Relaxed crystal structures

KLuMo2O8 (Pbcn), relaxed in r2SCAN:
{"group": "Pbcn", "cell": {"a": 5.021, "b": 18.565, "c": 7.833}, "sites": [["K", "4c", 0, 0.2247, 0.25], ["Lu", "4c", 0, 0.9964, 0.25], ["Mo", "8d", 0.0217, 0.4007, 0.509], ["O", "8d", 0.1036, 0.3144, 0.9853], ["O", "8d", 0.2361, 0.4046, 0.3302], ["O", "8d", 0.2433, 0.4083, 0.6867], ["O", "8d", 0.2469, 0.0338, 0.5034]]}

KTlRe2O8 (I-4), relaxed in r2SCAN:
{"group": "I-4", "cell": {"a": 5.78, "c": 12.663}, "sites": [["K", "2b", 0, 0, 0.5], ["Tl", "2d", 0, 0.5, 0.75], ["Re", "2a", 0, 0, 0], ["Re", "2c", 0, 0.5, 0.25], ["O", "8g", 0.2102, 0.1288, 0.0776], ["O", "8g", 0.7834, 0.3838, 0.1718]]}

KLuW2O8 (P-3m1), relaxed in r2SCAN:
{"group": "P-3m1", "cell": {"a": 5.919, "c": 7.27}, "sites": [["K", "1a", 0, 0, 0], ["Lu", "1b", 0, 0, 0.5], ["W", "2d", "1/3", "2/3", 0.2346], ["O", "2d", "1/3", "2/3", 0.9956], ["O", "6i", 0.168, 0.832, 0.3139]]}

KTlRe2O8 (P21), relaxed in r2SCAN:
{"group": "P2_1", "cell": {"a": 7.57, "b": 7.938, "c": 7.547, "beta": 101.47}, "sites": [["K", "2a", 0.0228, 0.1593, 0.8602], ["Tl", "2a", 0.4814, 0.8662, 0.6277], ["Re", "2a", 0.0536, 0.1708, 0.3716], ["Re", "2a", 0.4472, 0.8462, 0.1111], ["O", "2a", 0.0181, 0.0035, 0.2215], ["O", "2a", 0.1054, 0.3473, 0.258], ["O", "2a", 0.2325, 0.1293, 0.5486], ["O", "2a", 0.8658, 0.2073, 0.4638], ["O", "2a", 0.4915, 1.0068, 0.269], ["O", "2a", 0.3658, 0.6733, 0.2102], ["O", "2a", 0.2866, 0.9084, 0.9258], ["O", "2a", 0.6396, 0.7937, 0.034]]}

KTlRe2O8 (P1), relaxed in r2SCAN:
{"group": "P1", "cell": {"a": 7.006, "b": 7.712, "c": 7.946, "alpha": 91.52, "beta": 90.76, "gamma": 90.9}, "sites": [["K", "1a", 0.0228, 0.1593, 0.8602], ["K", "1a", 0.0592, 0.5966, 0.1179], ["Tl", "1a", 0.5259, 0.9331, 0.5952], ["Tl", "1a", 0.5342, 0.397, 0.373], ["Re", "1a", 0.0478, 0.1139, 0.3673], ["Re", "1a", 0.0171, 0.6465, 0.6038], ["Re", "1a", 0.5021, 0.9152, 0.0805], ["Re", "1a", 0.5675, 0.4275, 0.8834], ["O", "1a", 0.0742, 0.9028, 0.2932], ["O", "1a", 0.9914, 0.5116, 0.7728], ["O", "1a", 0.09, 0.2564, 0.2077], ["O", "1a", 0.9607, 0.8562, 0.6649], ["O", "1a", 0.2037, 0.1622, 0.5348], ["O", "1a", 0.8688, 0.5743, 0.439], ["O", "1a", 0.8165, 0.1426, 0.4338], ["O", "1a", 0.2508, 0.6398, 0.5379], ["O", "1a", 0.4615, 0.0638, 0.2424], ["O", "1a", 0.5864, 0.629, 0.7944], ["O", "1a", 0.4714, 0.709, 0.1582], ["O", "1a", 0.621, 0.2681, 0.7343], ["O", "1a", 0.3391, 0.9476, 0.9182], ["O", "1a", 0.7234, 0.4092, 0.0537], ["O", "1a", 0.7316, 0.9466, 0.0101], ["O", "1a", 0.3375, 0.3918, 0.9502]]}

KTlRe2O8 (Pmn21), relaxed in r2SCAN:
{"group": "Pmn2_1", "cell": {"a": 5.774, "b": 5.447, "c": 13.261}, "sites": [["K", "2a", 0, 0.2254, 0.625], ["Tl", "2a", 0, 0.7275, 0.8614], ["Re", "2a", 0, 0.771, 0.3745], ["Re", "2a", 0, 0.2877, 0.1111], ["O", "2a", 0, 0.5926, 0.4822], ["O", "2a", 0, 0.0793, 0.4073], ["O", "4b", 0.2427, 0.7039, 0.3033], ["O", "2a", 0, 0.1405, -0.0043], ["O", "2a", 0, 0.6025, 0.0915], ["O", "4b", 0.2438, 0.2021, 0.1782]]}

KTlRe2O8 (P-1), relaxed in r2SCAN:
{"group": "P-1", "cell": {"a": 8.171, "b": 7.531, "c": 7.541, "alpha": 114.32, "beta": 90.07, "gamma": 89.86}, "sites": [["K", "2i", 0.1255, 0.4991, 0.2499], ["Tl", "2i", 0.6243, 0.0004, 0.7496], ["Re", "2i", 0.1213, 0.0024, 0.7492], ["Re", "2i", 0.629, 0.498, 0.2508], ["O", "2i", 0.2914, 0.0332, 0.6278], ["O", "2i", 0.9558, 0.1284, 0.7141], ["O", "2i", 0.1652, 0.0947, 0.9954], ["O", "2i", 0.0739, 0.757, 0.6598], ["O", "2i", 0.795, 0.5315, 0.1255], ["O", "2i", 0.458, 0.6187, 0.2203], ["O", "2i", 0.6759, 0.5865, 0.4961], ["O", "2i", 0.5861, 0.2512, 0.1608]]}
